Relaxed point defects in La2NiIn (Cmcm)

Each is one defect in a periodic cell, named by the atoms that it adds and removes. Nearby atoms may have rearranged, and its site needn't be the most stable one. Unless it was free, the lattice is the bulk crystal's, which may come from another functional.

One interstitial H atom (HIn4La8Ni4, net moment 2.5 μB), relaxed in r2SCAN with the lattice free:
17
Lattice="0 -0.0001 -8.0084 -3.9668 0.0019 -12.0125 -1.9902 13.8395 -0.0001" pbc="T T T"
Ni -3.97 0.771 -18.982
Ni -3.969 0.772 -14.978
In -3.974 3.685 -14.978
La -3.968 8.296 -14.978
La -1.99 1.724 -12.974
In -3.966 3.685 -10.974
La -3.974 8.299 -10.974
La -3.96 12.229 -10.974
La -1.99 1.724 -8.974
La -1.982 5.653 -8.967
In -1.982 10.266 -8.975
H -1.986 6.961 -6.97
La -3.964 12.227 -6.97
La -1.982 5.653 -4.972
In -1.982 10.266 -4.964
Ni -1.982 13.181 -4.968
Ni -1.982 13.181 -0.963
